Relaxed point defects in La15Pt44B16 (P4/mmm)

Each is one defect in a periodic cell, named by the atoms that it adds and removes. Nearby atoms may have rearranged, and its site needn't be the most stable one. Unless it was free, the lattice is the bulk crystal's, which may come from another functional.

One interstitial H atom (B32HLa30Pt88), relaxed in r2SCAN with the lattice free:
151
Lattice="-4.0396 -4.0395 0 -8.0791 0 0 20.1977 -0.0001 -77.139" pbc="T T T"
La 10.102 -2.017 -77.112
La 14.142 -2.017 -77.112
H 8.083 -4.037 -76.771
B 8.083 -4.037 -75.482
B 12.122 -4.037 -75.458
Pt 10.111 -4.037 -74.573
Pt 14.133 -4.037 -74.573
Pt 12.122 -2.026 -74.573
Pt 16.162 -2.008 -74.573
B 10.102 -2.017 -73.468
B 14.142 -2.017 -73.468
La 8.083 -4.037 -71.963
La 12.122 -4.037 -71.885
Pt 10.102 -2.017 -71.367
Pt 14.142 -2.017 -71.367
Pt 6.065 -4.037 -69.293
Pt 10.101 -4.037 -69.293
Pt 8.083 -2.019 -69.293
Pt 12.122 -2.015 -69.293
B 10.102 -2.017 -68.346
B 14.142 -2.017 -68.346
La 8.083 -4.037 -66.798
La 12.122 -4.037 -66.803
Pt 10.102 -2.017 -66.225
Pt 14.142 -2.017 -66.225
Pt 6.064 -4.037 -64.155
Pt 10.101 -4.037 -64.155
Pt 8.083 -2.018 -64.155
Pt 12.122 -2.016 -64.155
B 10.102 -2.017 -63.204
B 14.142 -2.017 -63.204
La 4.043 -4.037 -61.661
La 8.083 -4.037 -61.66
Pt 6.063 -2.017 -61.08
Pt 10.102 -2.017 -61.08
Pt 6.063 -4.037 -59.009
Pt 10.103 -4.037 -59.009
Pt 8.083 -2.017 -59.009
Pt 12.122 -2.017 -59.009
B 6.063 -2.017 -58.06
B 10.102 -2.017 -58.06
La 4.043 -4.037 -56.514
La 8.083 -4.037 -56.516
Pt 6.063 -2.017 -55.938
Pt 10.102 -2.017 -55.938
Pt 2.023 -4.037 -53.866
Pt 6.063 -4.037 -53.866
Pt 4.043 -2.017 -53.866
Pt 8.083 -2.017 -53.866
B 6.063 -2.017 -52.921
B 10.102 -2.017 -52.921
La 4.043 -4.037 -51.368
La 8.083 -4.037 -51.369
Pt 6.063 -2.017 -50.797
Pt 10.102 -2.017 -50.797
Pt 2.023 -4.037 -48.728
Pt 6.063 -4.037 -48.728
Pt 4.043 -2.017 -48.728
Pt 8.083 -2.017 -48.728
B 6.063 -2.017 -47.783
B 10.102 -2.017 -47.783
La 0.004 -4.037 -46.208
La 4.043 -4.037 -46.209
Pt 2.023 -2.017 -45.662
Pt 6.063 -2.017 -45.662
Pt 2.023 -4.037 -43.602
Pt 6.063 -4.037 -43.602
Pt 4.043 -2.017 -43.602
Pt 8.083 -2.017 -43.602
B 2.023 -2.017 -42.644
B 6.063 -2.017 -42.644
La 0.004 -4.037 -41.069
La 4.043 -4.037 -41.069
Pt 2.023 -2.017 -40.542
Pt 6.063 -2.017 -40.542
Pt 2.023 -4.037 -38.576
Pt 6.063 -4.037 -38.576
Pt 4.043 -2.017 -38.576
Pt 8.083 -2.017 -38.576
Pt 2.023 -2.017 -36.611
Pt 6.063 -2.017 -36.611
La 0.004 -4.037 -36.082
La 4.043 -4.037 -36.082
B 2.023 -2.017 -34.507
B 6.063 -2.017 -34.507
Pt -2.016 -4.037 -33.55
Pt 2.023 -4.037 -33.55
Pt 0.004 -2.017 -33.55
Pt 4.043 -2.017 -33.55
Pt 2.023 -2.017 -31.49
Pt 6.063 -2.017 -31.49
La 0.004 -4.037 -30.943
La 4.043 -4.037 -30.943
B -2.016 -2.017 -29.368
B 2.023 -2.017 -29.368
Pt -2.016 -4.037 -28.423
Pt 2.023 -4.037 -28.423
Pt 0.004 -2.017 -28.423
Pt 4.043 -2.017 -28.423
Pt -2.016 -2.017 -26.354
Pt 2.023 -2.017 -26.354
La -4.036 -4.037 -25.783
La 0.004 -4.037 -25.783
B -2.016 -2.017 -24.23
B 2.023 -2.017 -24.23
Pt -2.016 -4.037 -23.285
Pt 2.023 -4.037 -23.285
Pt 0.004 -2.017 -23.285
Pt 4.043 -2.017 -23.285
Pt -2.016 -2.017 -21.214
Pt 2.023 -2.017 -21.214
La -4.036 -4.037 -20.637
La 0.004 -4.037 -20.637
B -2.016 -2.017 -19.092
B 2.023 -2.017 -19.092
Pt -6.056 -4.037 -18.142
Pt -2.016 -4.037 -18.142
Pt -4.036 -2.017 -18.142
Pt 0.004 -2.017 -18.142
Pt -2.016 -2.017 -16.071
Pt 2.023 -2.017 -16.071
La -4.036 -4.037 -15.493
La 0.004 -4.037 -15.493
B -6.056 -2.017 -13.947
B -2.016 -2.017 -13.947
Pt -6.056 -4.037 -12.997
Pt -2.016 -4.037 -12.997
Pt -4.036 -2.017 -12.997
Pt 0.004 -2.017 -12.997
Pt -6.056 -2.017 -10.929
Pt -2.016 -2.017 -10.929
La -8.075 -4.037 -10.356
La -4.036 -4.037 -10.356
B -6.056 -2.017 -8.806
B -2.016 -2.017 -8.806
Pt -6.055 -4.037 -7.87
Pt -2.017 -4.037 -7.87
Pt -4.036 -2.017 -7.87
Pt 0.004 -2.016 -7.87
Pt -6.056 -2.017 -5.798
Pt -2.016 -2.017 -5.798
La -8.075 -4.037 -5.213
La -4.036 -4.037 -5.213
B -6.056 -2.017 -3.697
B -2.016 -2.017 -3.697
Pt -10.084 -4.037 -2.56
Pt -6.067 -4.037 -2.56
Pt -8.075 -2.028 -2.56
Pt -4.036 -2.005 -2.56
B -4.036 -4.037 -1.869
B -8.075 -4.037 -1.655
